Relaxed structures: PtGa2 on Cd2SeTe(110)

The contact is strained to fit the semiconductor's face, in one or more orientations, and the learned potential PET-MAD chose the terminations. DFT then relaxed each cell, with the semiconductor's middle held.

A periodic cell with two interfaces (Cd52Ga48Pt30Se24Te28), relaxed in r2SCAN:
182
Lattice="0 6.3242 0 -18.003 0 0 8.9469 3.1728 41.6277" pbc="T T T"
Te -15.753 1.581 0
Te -11.252 1.581 0
Te -6.751 1.581 0
Te -2.25 1.581 0
Cd -13.502 6.213 0
Cd -9.002 6.213 0
Cd -4.501 6.213 0
Cd 0 6.213 0
Cd -15.753 3.273 2.25
Cd -11.252 3.273 2.25
Cd -6.751 3.273 2.25
Cd -2.25 3.273 2.25
Se -13.502 4.744 2.25
Se -9.002 4.744 2.25
Se -4.501 4.744 2.25
Se 0 4.744 2.25
Te -15.753 1.581 4.5
Te -11.252 1.581 4.5
Te -6.751 1.581 4.5
Te -2.25 1.581 4.5
Cd -13.502 6.213 4.5
Cd -9.001 6.213 4.5
Cd -4.501 6.213 4.5
Cd 0 6.213 4.5
Cd -6.731 3.291 6.745
Se -13.518 4.74 6.729
Se -9.006 4.722 6.721
Se -0.032 4.751 6.747
Cd -2.264 3.236 6.787
Cd -15.781 3.29 6.752
Cd -11.269 3.274 6.752
Se -4.484 4.75 6.756
Te -6.719 1.507 8.93
Cd -9.03 6.252 8.92
Te -15.766 1.583 8.993
Te -11.274 1.598 9.007
Cd -13.501 6.22 8.963
Cd -4.45 6.162 9.047
Cd -0.06 6.273 8.96
Te -2.29 1.658 9.122
Cd -6.811 3.175 11.146
Cd 2.175 3.346 11.149
Se -9.032 4.692 11.104
Se -13.525 4.777 11.192
Se -0.014 4.888 11.227
Cd -11.29 3.277 11.279
Se -4.59 4.718 11.302
Cd -2.258 3.393 11.405
Te -7.141 1.774 13.623
Te -11.509 1.736 13.653
Te -1.676 1.791 13.701
Cd -8.451 4.956 13.681
Cd -13.495 5.815 13.697
Cd -5.17 5.798 13.73
Cd 0.43 6.015 13.705
Te 2.182 2.77 13.939
Pt -0.168 3.632 15.217
Pt -9.432 7.016 15.171
Pt -12.446 3.706 15.324
Pt -6.518 3.803 15.342
Pt 2.552 6.869 15.383
Pt -3.341 6.908 15.461
Ga -1.795 5.144 16.483
Ga -10.935 5.423 16.474
Ga -10.895 2.17 16.65
Ga -4.971 2.178 16.579
Ga -1.836 2.286 16.631
Ga 1.112 5.239 16.616
Ga -13.932 5.272 16.6
Ga -4.978 5.381 16.584
Ga -7.966 5.494 16.561
Ga -7.971 2.142 16.669
Ga -13.94 2.175 16.676
Ga 1.092 2.119 16.789
Pt -3.462 3.749 17.95
Pt -9.443 3.843 17.913
Pt -0.518 6.847 17.948
Pt -12.42 6.937 18.004
Pt 2.587 3.698 18.139
Pt -6.438 6.985 18.084
Ga -10.917 2.233 19.414
Ga -8.024 2.223 19.439
Ga -1.934 2.175 19.416
Ga -10.945 5.331 19.39
Ga -4.954 5.324 19.385
Ga -1.979 5.311 19.416
Ga -7.972 5.354 19.388
Ga 1.015 5.351 19.413
Ga 4.076 5.384 19.419
Ga 0.971 2.135 19.502
Ga 4.102 2.118 19.513
Ga -4.929 2.221 19.456
Pt -12.436 3.772 20.834
Pt -6.49 3.753 20.802
Pt -0.476 3.767 20.843
Pt -9.479 6.93 20.801
Pt -3.435 6.934 20.804
Pt 2.512 6.913 20.84
Ga -8.038 5.293 22.14
Ga -4.911 5.294 22.128
Ga -10.988 2.147 22.225
Ga -7.997 2.198 22.228
Ga -4.933 2.218 22.222
Ga -10.947 5.345 22.224
Ga -1.924 5.391 22.227
Ga 0.967 5.395 22.202
Ga 4.066 5.374 22.185
Ga -1.956 2.176 22.251
Ga 1.023 2.187 22.254
Ga 4.038 2.172 22.254
Pt -6.433 6.867 23.5
Pt -3.437 3.779 23.634
Pt 2.545 3.827 23.555
Pt -9.536 3.692 23.69
Pt -12.483 6.917 23.687
Pt -0.459 7.01 23.726
Ga -7.935 5.296 24.85
Ga -7.912 2.08 25.02
Ga -4.957 2.121 25.036
Ga -4.963 5.338 24.959
Ga -1.921 5.345 24.987
Ga 1.007 5.305 24.968
Ga -10.861 5.451 25.006
Ga 4 2.22 25.053
Ga 1.01 2.342 25.076
Ga 4.004 5.354 25.057
Ga -10.824 1.995 25.153
Ga -1.959 2.263 25.162
Pt 5.626 3.755 26.175
Pt -6.48 3.715 26.252
Pt -3.476 6.875 26.313
Pt 2.454 6.973 26.295
Pt -9.201 6.806 26.42
Pt -0.463 3.861 26.462
Te -6.856 5.937 27.698
Cd 3.795 2.647 27.904
Cd -4.525 2.663 27.936
Cd -8.611 2.868 27.924
Te -10.714 4.97 27.932
Te -2.539 4.904 27.98
Te 1.828 4.945 28.014
Cd 0.519 8.127 27.951
Cd -11.299 6.568 30.229
Se 4.372 7.891 30.331
Cd -2.325 6.45 30.351
Se -4.562 7.948 30.438
Se -9.055 8.062 30.401
Cd 2.15 6.349 30.488
Cd -6.867 6.521 30.484
Se -0.07 7.867 30.526
Te 6.67 4.831 32.509
Cd 4.509 3.013 32.583
Te -6.807 4.756 32.637
Te -2.315 4.771 32.622
Cd -9.103 3.122 32.667
Cd -4.542 3.069 32.664
Cd -0.071 3.101 32.709
Te 2.239 4.68 32.702
Cd 6.69 6.411 34.843
Cd -2.317 6.447 34.877
Cd -6.827 6.464 34.877
Cd 2.222 6.466 34.885
Se -9.081 7.924 34.881
Se -4.565 7.913 34.899
Se -0.053 7.895 34.907
Se 4.469 7.923 34.873
Cd -9.056 3.062 37.127
Cd -4.555 3.062 37.127
Cd -0.055 3.062 37.127
Cd 4.446 3.062 37.127
Te -6.806 4.753 37.127
Te -2.305 4.753 37.127
Te 2.196 4.753 37.127
Te 6.697 4.753 37.127
Cd -6.806 6.446 39.378
Cd -2.305 6.446 39.378
Cd 2.196 6.446 39.378
Cd 6.697 6.446 39.378
Se -9.056 7.916 39.378
Se -4.555 7.916 39.378
Se -0.055 7.916 39.378
Se 4.446 7.916 39.378
